Relaxed crystal structures

Al2O3 (R-3c), relaxed in r2SCAN+U:
{"group": "R-3c", "cell": {"a": 4.759, "c": 12.995}, "sites": [["Al", "12c", 0, 0, 0.3519], ["O", "18e", 0.3064, 0, 0.25]]}

Al3VO6 (P2/c), relaxed in r2SCAN+U:
{"group": "P2/c", "cell": {"a": 5.192, "b": 9.749, "c": 7.087, "beta": 96.01}, "sites": [["V", "4g", 0.2935, -0.0009, 0.3544], ["Al", "4g", 0.2979, 0.5002, 0.3529], ["Al", "4g", 0.7992, 0.2583, 0.8515], ["Al", "4g", 0.7953, 0.7433, 0.8497], ["O", "4g", 0.6593, 0.9132, 0.3991], ["O", "4g", 0.6521, 0.4257, 0.4029], ["O", "4g", 0.1466, 0.186, 0.9064], ["O", "4g", 0.1553, 0.6685, 0.9026], ["O", "2f", 0.5, 0.1611, 0.25], ["O", "2f", 0.5, 0.6501, 0.25], ["O", "2e", 0, 0.5922, 0.25], ["O", "2e", 0, 0.1087, 0.25]]}

Cr3VO6 (R-3), relaxed in r2SCAN+U:
{"group": "R-3", "cell": {"a": 4.98, "c": 27.437}, "sites": [["V", "6c", 0, 0, 0.3247], ["Cr", "6c", 0, 0, 0.077], ["Cr", "6c", 0, 0, 0.1736], ["Cr", "6c", 0, 0, 0.4242], ["O", "18f", 0.3057, 0.0012, 0.3759], ["O", "18f", 0.6937, 0.0002, 0.1253]]}

Al3VO6 (C2), relaxed in r2SCAN+U:
{"group": "C2", "cell": {"a": 8.334, "b": 4.808, "c": 17.971, "beta": 98.75}, "sites": [["Al", "4c", 0.0246, 0.0002, 0.0746], ["Al", "4c", 0.0946, 0.0009, 0.2903], ["Al", "4c", 0.1023, 0.5002, 0.8039], ["Al", "4c", 0.1514, 0.5003, 0.9532], ["Al", "4c", 0.2218, 0.5002, 0.1678], ["Al", "4c", 0.2298, 0, 0.6838], ["V", "4c", 0.0292, 0.5064, 0.5792], ["V", "4c", 0.1477, 0.0025, 0.4434], ["O", "2a", 0, 0.6944, 0], ["O", "2b", 0, 0.199, 0.5], ["O", "4c", 0.026, 0.3475, 0.1214], ["O", "4c", 0.0376, 0.854, 0.6364], ["O", "4c", 0.0933, 0.6538, 0.2429], ["O", "4c", 0.1007, 0.1533, 0.7574], ["O", "4c", 0.1272, 0.3039, 0.3639], ["O", "4c", 0.1268, 0.8059, 0.8787], ["O", "4c", 0.1528, 0.1532, 0], ["O", "4c", 0.1551, 0.6612, 0.4968], ["O", "4c", 0.2203, 0.8471, 0.1212], ["O", "4c", 0.2279, 0.3365, 0.635], ["O", "4c", 0.2461, 0.1929, 0.2425]]}
